Relaxed surfaces of Ca3Rb2Si4Te4O24 (R-3)

Miller indices refer to the conventional cell with roughly a = 5.0 Å, c = 64.8 Å. A slab's termination, or an adsorbate's site, needn't be the most stable one. Unless it was free, the lattice is the bulk crystal's, which may come from another functional.

A (10-14) slab (15 Ca, 120 O, 10 Rb, 20 Si and 20 Te atoms), relaxed in r2SCAN+rVV10 with the first 43 atoms held:
185
Lattice="4.956 0 0 0 22.3626 0 0 0 36.8397" pbc="T T F"
O 1.618 18.072 16.248
O 1.959 6.103 16.304
Te 0 17.023 16.292
O 0.519 10.768 16.386
O 0.86 21.162 16.442
Te 2.478 22.21 16.399
O 3.106 4.086 16.843
O 3.343 16.082 16.775
Rb 2.478 9.158 16.894
Ca 0 2.632 17.142
O 3.951 18.344 17.275
O 1.625 13.227 17.517
O 1.867 1.233 17.594
Te 0 12.18 17.574
Si 2.478 17.382 17.677
O 3.908 6.507 17.83
O 1.002 16.353 17.797
Si 2.478 5.43 17.881
O 3.389 11.232 18.141
O 3.091 21.607 18.125
O 0.997 4.464 18.271
Ca 0 20.166 18.42
O 3.959 13.505 18.569
O 1.567 6.737 18.699
O 1.865 18.725 18.715
O 3.954 1.616 19.042
O 1.048 11.462 19.009
Si 2.478 12.539 18.959
Si 2.478 0.588 19.163
O 3.089 16.737 19.246
O 3.331 4.742 19.323
Te 0 5.789 19.266
O 1.005 21.988 19.565
Ca 0 15.337 19.698
Rb 2.478 8.811 19.946
O 1.85 13.883 19.997
O 1.613 1.887 20.065
Te 2.478 18.122 20.441
O 4.096 19.17 20.397
Te 0 0.946 20.548
O 4.437 7.202 20.453
O 2.997 11.866 20.535
O 3.338 22.26 20.592
Rb 2.449 12.009 6.897
O 4.809 10.483 7.446
Te 4.88 15.142 7.984
O 1.489 16.324 8.153
O 3.164 14.209 8.41
O 2.658 1.902 8.48
Ca 4.311 0.619 8.995
O 3.877 16.424 9
Te 0.014 10.314 9.248
O 1.642 11.301 9.318
O 2.336 21.031 9.263
Si 2.381 15.436 9.355
O 3.762 4.028 9.454
O 0.865 14.383 9.478
O 3.409 9.268 9.581
Si 2.359 2.889 9.71
O 3.025 19.709 9.671
Rb 2.769 6.592 10.044
O 0.796 2.021 10.147
O 1.44 4.295 10.129
Ca 0.017 18.05 10.189
O 3.958 11.499 10.31
O 1.071 9.26 10.43
O 1.858 16.715 10.547
Si 2.488 10.443 10.612
Te 4.829 3.516 10.939
O 3.043 14.662 10.913
O 4.028 21.803 10.861
Si 2.557 20.748 10.972
O 3.227 2.376 11.118
O 1.067 19.804 11.306
Ca 0.02 13.278 11.433
O 1.805 11.673 11.725
O 1.699 22.037 11.821
O 4.343 4.987 12.054
O 3.017 9.659 12.102
O 4.147 17.017 12.129
Te 2.51 15.986 12.182
O 3.43 20.008 12.316
Te 0.075 21.115 12.315
Rb 0.128 7.78 12.479
O 0.588 3.011 12.669
O 0.902 15.031 12.661
Ca 2.428 1.569 13.103
O 1.514 17.274 13.214
O 4.103 12.088 13.346
Te 2.486 11.016 13.403
O 4.37 0.124 13.483
O 1.43 5.408 13.613
Si 0.036 16.306 13.554
Si 4.949 4.353 13.689
O 3.518 15.268 13.653
O 0.917 10.062 13.954
O 0.655 20.503 14.025
O 3.473 3.373 14.112
Ca 2.513 19.062 14.323
O 1.492 12.347 14.411
O 4.049 5.638 14.514
O 4.353 17.638 14.579
O 3.543 10.311 14.831
Si 0.011 11.404 14.793
O 1.468 0.524 14.918
Si 0.001 21.856 15.047
O 0.856 3.648 15.145
Te 2.469 4.712 15.087
O 0.62 15.641 15.114
O 3.488 20.89 15.427
Ca 2.481 14.204 15.542
Rb 4.949 7.738 15.677
O 4.329 12.767 15.831
O 4.087 0.789 15.925
O 0.869 17.18 20.915
O 0.627 5.202 21.009
Rb 0.007 10.231 21.163
Ca 2.475 3.765 21.297
O 1.468 19.442 21.413
O 4.336 2.329 21.725
O 4.1 14.322 21.695
Te 2.487 13.257 21.752
Si 4.955 18.475 21.793
O 3.488 17.446 21.922
Si 4.945 6.565 22.046
O 1.413 7.658 22.008
O 0.603 0.332 22.261
O 0.907 12.331 22.326
O 3.464 5.622 22.429
Ca 2.443 21.27 22.516
O 1.483 14.596 22.728
O 4.301 19.829 22.815
O 4.039 7.907 22.885
O 1.438 2.701 23.187
O 3.526 12.561 23.227
Si 0.007 13.616 23.151
Si 4.92 1.664 23.286
Te 2.47 6.953 23.436
O 0.586 17.846 23.357
O 0.853 5.881 23.494
O 3.442 0.695 23.626
Ca 2.528 16.4 23.737
O 4.054 2.939 24.178
O 4.368 14.958 24.17
Rb 4.828 10.189 24.361
Te 4.881 19.217 24.525
O 1.526 20.324 24.523
O 0.809 0.952 24.711
Te 2.446 1.983 24.657
O 1.939 8.31 24.738
O 0.613 12.982 24.785
O 3.257 18.295 25.019
O 3.151 6.296 25.115
Ca 4.936 4.691 25.407
O 3.889 20.528 25.533
O 1.729 15.593 25.722
O 1.913 3.307 25.927
Te 0.127 14.454 25.901
Si 2.399 19.584 25.868
O 0.928 18.529 25.978
Si 2.468 7.526 26.228
O 3.098 1.254 26.293
O 3.885 8.709 26.41
O 0.998 6.471 26.529
O 3.516 13.674 26.71
O 4.16 15.948 26.693
Ca 4.939 22.282 26.651
Rb 2.187 11.378 26.795
Si 2.597 15.081 27.13
O 1.931 20.622 27.169
O 1.547 8.702 27.258
O 4.091 3.586 27.362
O 1.194 13.942 27.385
Si 2.575 2.533 27.485
O 3.314 6.668 27.522
Te 4.942 7.656 27.592
O 2.62 19.301 27.576
O 1.079 1.545 27.839
Ca 0.645 17.351 27.845
O 1.792 3.76 28.43
O 2.298 16.068 28.359
O 3.467 1.645 28.687
Te 0.076 2.827 28.856
O 0.147 7.487 29.393
Rb 2.507 5.96 29.942
